Relaxed surfaces of PClF8 (Pcca)

Miller indices refer to the conventional cell with roughly a = 9.4 Å, b = 5.4 Å, c = 10.2 Å. A slab's termination, or an adsorbate's site, needn't be the most stable one. Unless it was free, the lattice is the bulk crystal's, which may come from another functional.

A (010) slab (8 Cl, 64 F and 8 P atoms), relaxed in r2SCAN+rVV10:
80
Lattice="9.3328 0 0 0 10.061 0 0 0 25.2201" pbc="T T F"
F 5.729 2.045 6.865
F 3.604 2.986 6.865
F 8.27 7.075 6.865
F 1.063 8.016 6.865
P 4.666 2.515 7.917
P 0 7.546 7.917
F 4.026 1.054 8.024
F 5.307 3.976 8.024
F 0.641 6.085 8.024
F 8.692 9.007 8.024
F 1.367 0.637 9.189
F 5.721 2.069 9.18
F 3.612 2.961 9.18
F 7.966 4.393 9.189
F 3.299 5.668 9.189
F 8.278 7.1 9.18
F 1.054 7.992 9.18
F 6.033 9.424 9.189
Cl 6.974 0.402 9.927
Cl 2.358 4.628 9.927
Cl 7.025 5.433 9.927
Cl 2.308 9.659 9.927
F 3.252 0.657 10.636
F 6.081 4.374 10.636
F 1.414 5.687 10.636
F 7.919 9.404 10.636
F 8.302 2.031 10.725
F 1.031 3 10.725
F 5.697 7.061 10.725
F 3.635 8.031 10.725
F 0.705 1.083 11.882
F 8.628 3.947 11.882
F 3.962 6.114 11.882
F 5.371 8.978 11.882
P 0 2.515 11.96
P 4.666 7.546 11.96
F 5.694 1.998 12.174
F 3.639 3.033 12.174
F 8.305 7.028 12.174
F 1.028 8.064 12.174
F 8.305 1.998 13.046
F 1.028 3.033 13.046
F 5.694 7.028 13.046
F 3.639 8.064 13.046
F 3.962 1.083 13.338
P 4.666 2.515 13.26
F 5.371 3.947 13.338
F 0.705 6.114 13.338
P 0 7.546 13.26
F 8.628 8.978 13.338
F 5.697 2.031 14.495
F 3.635 3 14.495
F 8.302 7.061 14.495
F 1.031 8.031 14.495
F 1.414 0.657 14.584
F 7.919 4.374 14.584
F 3.252 5.687 14.584
F 6.081 9.404 14.584
Cl 7.025 0.402 15.293
Cl 2.308 4.628 15.293
Cl 6.974 5.433 15.293
Cl 2.358 9.659 15.293
F 3.299 0.637 16.031
F 8.278 2.069 16.04
F 1.054 2.961 16.04
F 6.033 4.393 16.031
F 1.367 5.668 16.031
F 5.721 7.1 16.04
F 3.612 7.992 16.04
F 7.966 9.424 16.031
F 0.641 1.054 17.196
F 8.692 3.976 17.196
F 4.026 6.085 17.196
F 5.307 9.007 17.196
P 0 2.515 17.303
P 4.666 7.546 17.303
F 8.27 2.045 18.355
F 1.063 2.986 18.355
F 5.729 7.075 18.355
F 3.604 8.016 18.355

A (011) slab (12 Cl, 96 F and 12 P atoms), relaxed in r2SCAN+rVV10:
120
Lattice="9.3328 0 0 0 11.3893 0 0 0 31.4489" pbc="T T F"
F 0.558 10.599 7.005
F 7.906 9.394 7.193
F 0.583 8.327 7.325
F 7.972 6.379 7.815
P 9.25 9.584 8.01
F 5.856 5.999 8.772
Cl 7.048 7.064 8.911
F 8.597 10.758 8.881
F 1.251 9.658 9.017
F 8.608 8.487 9.211
F 4.012 3.955 9.329
F 6.074 2.899 9.402
F 4.141 1.689 9.624
F 6.049 11.035 10.093
P 4.775 2.986 10.304
F 1.222 0.62 10.527
F 5.82 8.187 10.457
F 3.841 9.314 10.498
Cl 2.307 10.844 10.629
F 3.866 7.051 10.786
F 5.374 4.213 11.142
Cl 6.942 0.224 11.261
F 5.518 1.955 11.43
F 3.459 2.976 11.354
F 7.917 10.372 11.41
P 4.584 8.217 11.574
F 3.172 0.129 11.777
F 8.031 7.292 11.768
F 0.702 8.442 11.82
F 0.649 6.164 12.083
F 5.333 9.468 12.239
F 7.897 4.144 12.443
F 5.346 7.196 12.518
F 3.367 8.391 12.573
F 8.202 1.312 12.785
P 9.266 7.429 12.753
F 0.911 2.318 12.918
F 3.381 5.236 12.943
Cl 2.377 4.015 13.051
F 0.74 0.064 13.198
Cl 7.005 4.733 13.615
F 8.568 8.627 13.551
F 5.974 3.529 13.693
F 8.494 6.362 13.824
F 1.165 7.444 13.869
P 0.059 1.292 13.957
F 5.903 0.514 14.051
F 3.874 1.596 14.189
F 1.5 4.588 14.239
F 4.001 10.714 14.454
F 8.684 2.581 14.584
F 6.076 8.641 14.833
F 8.537 0.312 14.862
F 1.24 1.384 15.006
P 4.715 0.603 15.094
F 5.815 5.8 15.192
F 3.779 6.82 15.321
F 1.359 9.767 15.328
Cl 2.354 8.541 15.46
F 3.933 4.564 15.582
F 5.4 1.822 15.867
Cl 6.978 9.234 15.988
F 7.974 8.009 16.121
F 5.554 10.956 16.127
F 3.518 0.586 16.257
F 8.093 5.002 16.443
P 4.618 5.783 16.355
F 0.796 6.074 16.587
F 3.257 9.134 16.616
F 0.649 3.805 16.865
F 5.332 7.061 16.995
F 7.833 1.798 17.21
F 5.458 4.79 17.26
F 3.43 5.872 17.397
P 9.274 5.094 17.492
F 0.838 0.024 17.625
F 8.167 10.332 17.58
Cl 2.327 1.653 17.834
F 3.359 2.857 17.756
F 0.765 9.148 17.898
F 8.593 6.322 18.251
Cl 6.956 2.371 18.398
F 5.952 1.15 18.506
F 8.422 4.068 18.531
F 1.13 5.074 18.664
P 0.067 10.347 18.696
F 5.966 9.385 18.876
F 3.987 10.579 18.93
F 1.436 2.242 19.006
F 3.999 8.307 19.21
F 8.684 0.222 19.365
F 8.631 9.333 19.629
F 6.161 6.257 19.672
F 1.302 10.483 19.681
P 4.749 9.559 19.875
F 3.815 4.431 20.019
F 1.416 7.403 20.039
F 5.874 3.41 20.095
Cl 2.391 6.162 20.188
F 3.958 2.173 20.306
F 5.467 10.725 20.663
Cl 7.026 6.932 20.82
F 8.111 5.766 20.922
F 5.492 8.462 20.951
F 3.513 9.588 20.992
P 4.558 3.4 21.144
F 3.284 6.74 21.356
F 5.192 4.697 21.825
F 3.259 3.487 22.047
F 5.321 2.431 22.12
F 0.725 9.289 22.238
F 8.082 8.118 22.432
Cl 2.284 10.711 22.538
F 0.736 7.017 22.567
F 3.476 0.387 22.677
P 0.083 8.191 23.439
F 1.361 0.007 23.633
F 8.75 9.448 24.124
F 1.427 8.381 24.256
F 8.775 7.176 24.443

A (012) slab (12 Cl, 96 F and 12 P atoms), relaxed in r2SCAN+rVV10 with the first 48 atoms held:
120
Lattice="9.3328 0 0 0 14.6694 0 0 0 24.2661" pbc="T T F"
F 8.595 0.671 9.991
F 5.404 8.006 9.991
F 3.648 6.544 10.124
F 1.019 13.879 10.124
F 8.314 4.675 10.481
F 5.685 12.01 10.481
F 0.738 3.213 10.614
F 3.928 10.548 10.614
F 6.045 0.047 11.151
F 1.019 5.376 11.225
F 7.954 7.381 11.151
F 3.648 12.711 11.225
F 5.682 3.626 11.43
F 8.317 10.961 11.43
F 3.928 2.178 11.59
F 0.738 9.513 11.59
P 0 4.132 11.695
P 4.666 11.466 11.695
Cl 2.333 7.087 11.87
Cl 2.333 14.422 11.87
F 1.379 0.984 12.145
F 8.317 2.968 12.05
F 6.045 6.351 12.122
F 3.288 8.318 12.145
F 5.682 10.302 12.05
F 7.954 13.686 12.122
F 3.651 4.367 12.216
F 1.015 11.702 12.216
Cl 7 0.248 12.396
Cl 7 7.582 12.396
P 4.666 3.203 12.571
P 0 10.538 12.571
F 8.595 5.156 12.676
F 5.404 12.491 12.676
F 1.015 3.709 12.836
F 3.651 11.043 12.836
F 5.685 1.958 13.041
F 8.314 9.293 13.041
F 1.379 7.288 13.116
F 3.288 14.623 13.116
F 5.404 4.121 13.652
F 8.595 11.456 13.652
F 3.648 2.659 13.785
F 1.019 9.994 13.785
F 8.314 0.791 14.142
F 5.685 8.125 14.142
F 3.928 6.663 14.275
F 0.738 13.998 14.275
F 5.592 0.986 6.805
F 8.407 8.321 6.805
F 3.601 0.009 7.117
F 1.066 7.344 7.117
F 3.822 2.352 7.418
F 6.106 4.069 7.448
F 0.844 9.686 7.418
F 7.894 11.403 7.448
F 8.209 0.067 7.821
F 5.79 7.402 7.821
P 4.641 0.755 8.044
F 4.005 5.991 7.953
P 0.025 8.089 8.044
F 0.662 13.326 7.953
Cl 2.441 3.577 8.053
Cl 2.225 10.912 8.053
F 8.061 3.058 8.308
F 5.938 10.393 8.308
F 0.945 0.868 8.476
F 1.345 4.702 8.467
F 8.652 6.777 8.545
F 3.722 8.203 8.476
F 3.321 12.036 8.467
F 5.347 14.112 8.545
Cl 7.045 4.214 8.721
Cl 6.954 11.549 8.721
F 5.563 1.733 8.912
P 4.708 7.052 8.917
F 8.436 9.067 8.912
P 9.291 14.386 8.917
F 3.567 0.791 9.214
F 1.099 8.125 9.214
F 3.296 3.748 9.366
F 1.37 11.083 9.366
F 5.703 5.797 9.485
F 8.296 13.132 9.485
F 1.037 1.538 14.782
F 3.63 8.872 14.782
F 7.963 3.587 14.9
F 6.036 10.921 14.9
F 8.234 6.544 15.053
F 5.766 13.879 15.053
P 0.042 0.283 15.349
P 4.625 7.618 15.349
F 0.897 5.602 15.354
F 3.769 12.937 15.354
Cl 2.379 3.121 15.545
Cl 2.288 10.456 15.545
F 3.986 0.557 15.721
F 0.68 7.892 15.721
F 6.012 2.633 15.799
F 5.611 6.466 15.791
F 7.987 9.968 15.799
F 8.388 13.801 15.791
F 3.395 4.277 15.958
F 1.272 11.611 15.958
Cl 7.108 3.758 16.213
P 9.308 6.58 16.222
Cl 6.892 11.093 16.213
P 4.692 13.915 16.222
F 8.671 1.343 16.313
F 5.328 8.678 16.313
F 3.543 7.267 16.445
F 1.124 14.602 16.445
F 1.439 3.266 16.818
F 8.488 4.983 16.849
F 3.227 10.601 16.818
F 5.511 12.318 16.849
F 8.267 7.325 17.149
F 5.732 14.66 17.149
F 0.926 6.348 17.461
F 3.741 13.683 17.461

A (210) slab (12 Cl, 96 F and 12 P atoms), relaxed in r2SCAN+rVV10 with the first 40 atoms held:
120
Lattice="10.061 0 0 0 14.1799 0 0 0 24.6575" pbc="T T F"
F 2.004 1.797 10.811
F 8.057 8.887 10.811
F 9.378 1.631 11.144
F 0.683 8.721 11.144
F 6.129 5.031 11.305
F 3.056 5.408 11.267
F 3.932 12.121 11.305
F 7.005 12.498 11.267
F 7.035 3.005 11.867
P 7.546 4.6 11.909
F 8.086 6.089 11.862
F 3.026 10.095 11.867
P 2.515 11.69 11.909
F 1.975 13.179 11.862
F 4.348 2.697 12.076
F 5.713 9.787 12.076
F 1.099 6.102 12.241
F 8.962 13.192 12.241
Cl 0.361 1.536 12.329
Cl 5.391 1.536 12.329
Cl 4.67 8.626 12.329
Cl 9.7 8.626 12.329
F 8.962 4.059 12.416
F 1.099 11.149 12.416
F 4.348 0.374 12.581
F 5.713 7.464 12.581
P 2.515 5.561 12.749
P 7.546 12.651 12.749
F 7.035 0.067 12.79
F 1.975 4.072 12.796
F 3.026 7.156 12.79
F 8.086 11.162 12.796
F 7.005 4.753 13.391
F 3.932 5.13 13.352
F 3.056 11.843 13.391
F 6.129 12.22 13.352
F 9.378 1.44 13.513
F 0.683 8.53 13.513
F 2.004 1.274 13.846
F 8.057 8.364 13.846
F 7.887 0.451 6.608
F 2.174 7.541 6.608
F 9.721 3.621 6.948
F 0.34 10.711 6.948
F 5.913 0.908 7.59
F 4.148 7.998 7.59
F 7.593 2.471 7.715
F 2.468 9.561 7.715
F 3.14 1.807 7.778
F 6.921 8.897 7.778
P 7.415 0.789 8.081
P 2.646 7.879 8.081
Cl 9.061 3.913 8.359
F 5.629 5.732 8.355
F 2.831 6.28 8.431
Cl 1 11.003 8.359
F 4.432 12.822 8.355
F 7.23 13.37 8.431
F 8.927 0.754 8.575
F 1.134 7.844 8.575
F 1.147 2.28 8.767
Cl 4.508 4.69 8.817
F 0.076 5.01 8.792
F 8.914 9.37 8.767
Cl 5.553 11.78 8.817
F 9.985 12.1 8.792
F 2.07 0.215 9.095
F 5.52 3.496 9.07
F 7.991 7.305 9.095
F 4.541 10.586 9.07
P 2.554 1.707 9.239
P 7.507 8.797 9.239
F 3.01 3.351 9.511
F 7.051 10.441 9.511
F 6.961 1.201 9.561
F 3.1 8.291 9.561
F 3.968 1.268 9.826
F 6.093 8.358 9.826
F 8.056 4.359 10.331
F 2.005 11.449 10.331
F 2.005 5.802 14.327
F 8.056 12.892 14.327
F 3.968 1.804 14.831
F 6.093 8.894 14.831
F 6.961 1.871 15.097
F 7.051 6.81 15.147
F 3.1 8.961 15.097
F 3.01 13.9 15.147
P 2.554 1.364 15.418
P 7.507 8.454 15.418
F 2.07 2.857 15.562
F 4.541 6.665 15.588
F 7.991 9.947 15.562
F 5.52 13.755 15.588
Cl 5.553 5.471 15.841
Cl 4.508 12.561 15.841
F 1.147 0.791 15.89
F 9.985 5.151 15.866
F 8.914 7.881 15.89
F 0.076 12.241 15.866
F 8.927 2.317 16.082
F 1.134 9.407 16.082
F 7.23 3.882 16.226
F 2.831 10.971 16.226
F 4.432 4.429 16.302
Cl 1 6.248 16.299
F 5.629 11.519 16.302
Cl 9.061 13.338 16.299
P 7.415 2.283 16.577
P 2.646 9.373 16.577
F 7.593 0.6 16.942
F 3.14 1.264 16.879
F 2.468 7.69 16.942
F 6.921 8.354 16.879
F 5.913 2.163 17.068
F 4.148 9.253 17.068
F 0.34 6.541 17.71
F 9.721 13.63 17.71
F 7.887 2.62 18.05
F 2.174 9.71 18.05

A (001) slab (8 Cl, 64 F and 8 P atoms), relaxed in r2SCAN+rVV10:
80
Lattice="5.3378 0 0 0 9.3328 0 0 0 35.128" pbc="T T F"
F 0.624 6.002 6.889
F 4.714 7.997 6.889
Cl 0 7 7.984
F 3.43 0.683 8.559
F 1.908 3.983 8.559
F 0.725 5.703 9.537
F 3.06 5.712 9.47
F 2.278 8.287 9.47
F 4.612 8.297 9.537
P 3.331 0.02 9.992
P 2.006 4.647 9.992
F 2.223 1.022 10.494
F 4.55 1.041 10.485
F 0.788 3.625 10.485
F 3.114 3.644 10.494
F 1.931 5.361 11.422
F 3.407 8.638 11.422
F 4.61 6.059 11.861
F 0.728 7.94 11.861
Cl 0 2.333 12.144
Cl 0 7 12.904
F 4.632 1.377 13.19
F 0.705 3.289 13.19
F 1.958 0.732 13.628
F 3.38 3.935 13.628
F 2.213 5.682 14.512
F 4.531 5.69 14.544
F 0.806 8.309 14.544
F 3.125 8.317 14.512
P 2.034 0.001 15.049
P 3.304 4.665 15.049
F 0.803 1.02 15.555
F 3.123 1.02 15.583
F 2.215 3.646 15.583
F 4.535 3.646 15.555
F 3.376 5.397 16.469
F 1.961 8.602 16.469
F 0.708 6.046 16.885
F 4.629 7.953 16.885
Cl 0 2.333 17.198
Cl 0 7 17.93
F 0.708 1.379 18.243
F 4.629 3.287 18.243
F 3.376 0.731 18.659
F 1.961 3.936 18.659
F 3.123 5.686 19.545
F 2.215 8.313 19.545
F 0.803 5.687 19.573
F 4.535 8.313 19.573
P 2.034 4.668 20.079
P 3.304 9.332 20.079
F 2.213 1.016 20.616
F 4.531 1.023 20.584
F 0.806 3.643 20.584
F 3.125 3.651 20.616
F 1.958 5.398 21.5
F 3.38 8.601 21.5
F 4.632 6.043 21.938
F 0.705 7.956 21.938
Cl 0 2.333 22.224
Cl 0 7 22.984
F 4.61 1.392 23.267
F 0.728 3.274 23.267
F 1.931 0.695 23.706
F 3.407 3.972 23.706
F 2.223 5.689 24.634
F 4.55 5.707 24.643
F 0.788 8.292 24.643
F 3.114 8.311 24.634
P 3.331 4.686 25.136
P 2.006 9.313 25.136
F 0.725 1.036 25.591
F 4.612 3.63 25.591
F 3.06 1.046 25.658
F 2.278 3.62 25.658
F 3.43 5.349 26.569
F 1.908 8.65 26.569
Cl 0 2.333 27.144
F 0.624 1.336 28.239
F 4.714 3.331 28.239

A (111) slab (12 Cl, 96 F and 12 P atoms), relaxed in r2SCAN+rVV10 with the first 40 atoms held:
120
Lattice="10.7514 0 0 2.65 11.0767 0 0 0 26.2425" pbc="T T F"
F 11.42 7.707 11.029
F 1.548 0.591 11.366
F 4.719 3.15 11.481
F 4.382 0.893 11.704
F 9.906 4.492 11.656
F 6.482 1.747 11.944
F 7.546 4.375 11.911
Cl 4.675 10.264 11.918
F 9.469 1.741 12.028
Cl 8.726 5.382 12.22
F 1.613 6.125 12.37
F 2.431 8.267 12.396
F 5.418 8.207 12.456
P 5.059 2.053 12.572
P 11.76 7.591 12.572
F 5.088 5.979 12.687
F 7.187 6.856 12.947
F 10.265 6.893 12.868
F 11.083 9.005 12.89
F 8.249 9.458 12.899
F 3.565 2.283 13.295
F 5.152 10.757 13.343
F 10.42 0.134 13.353
F 11.237 2.246 13.375
F 5.663 3.16 13.555
P 9.743 1.547 13.67
P 5.692 7.086 13.67
F 5.333 0.931 13.787
F 8.32 0.871 13.846
F 9.139 3.014 13.872
Cl 2.025 3.757 14.022
F 12.034 7.398 14.214
F 3.205 4.764 14.331
F 4.27 7.391 14.298
Cl 8.726 9.951 14.324
F 6.369 8.246 14.538
F 11.597 4.646 14.587
F 6.033 5.988 14.762
F 9.203 8.547 14.876
F 10.083 1.431 15.214
F 2.991 9.5 6.869
F 4.18 2.453 7.316
F 7.176 5.033 7.29
F 1.942 6.495 7.422
F 10.334 6.397 7.467
F 7.111 2.752 7.56
F 9.118 3.835 7.669
Cl 4.745 1.044 7.79
F 1.427 3.387 7.9
F 4.974 10.18 7.867
Cl 11.492 7.339 8.014
F 4.252 8.013 8.044
F 8.292 10.266 8.135
P 3.638 9.461 8.313
P 7.715 4.009 8.362
F 7.808 8.046 8.388
F 8.323 0.373 8.669
F 2.959 10.847 8.713
F 9.908 8.79 8.824
F 2.22 8.686 8.89
F 3.169 4.328 9.029
F 5.288 1.495 9.187
F 6.248 4.089 9.178
F 8.255 5.183 9.305
F 2.55 2.134 9.418
P 8.388 9.076 9.43
P 1.698 3.498 9.463
F 11.724 4.934 9.49
F 8.174 2.935 9.584
F 11.113 2.731 9.843
Cl 4.691 5.639 9.791
F 4.177 9.322 9.881
F 6.944 9.519 9.897
Cl 8.778 0.858 10.111
F 5.886 6.633 10.16
F 3.523 6.575 10.316
F 9.048 10.227 10.318
F 8.562 7.991 10.557
F 11.831 10.508 10.674
F 2.1 3.693 10.996
F 8.651 5.445 15.246
F 12.322 9.707 15.569
F 2.189 1.147 15.686
F 7.229 2.563 15.926
F 4.353 9.988 15.925
F 4.866 2.506 16.083
Cl 12.725 8.281 16.132
F 6.458 10.696 16.345
F 10.39 6.408 16.4
F 9.224 10.893 16.362
Cl 6.061 3.5 16.451
F 2.577 6.203 16.658
P 2.363 0.063 16.813
F 9.779 4.204 16.752
P 9.053 5.64 16.779
F 8.202 7.004 16.825
F 2.497 3.956 16.938
F 4.503 5.05 17.065
F 5.463 7.644 17.056
F 7.583 4.811 17.214
F 0.843 0.348 17.419
F 8.532 0.452 17.353
F 10.442 9.368 17.53
F 2.429 8.766 17.574
F 2.944 1.092 17.854
P 3.036 5.129 17.88
P 9.763 10.755 17.93
F 5.109 9.95 18.108
F 6.499 1.126 18.198
Cl 10.01 1.799 18.229
F 9.325 5.752 18.342
F 8.428 10.035 18.375
Cl 6.006 8.094 18.452
F 1.634 5.304 18.573
F 3.641 6.386 18.683
F 8.809 2.644 18.82
F 11.169 2.742 18.775
F 6.572 6.686 18.926
F 3.576 4.106 18.953
F 10.411 10.715 19.374
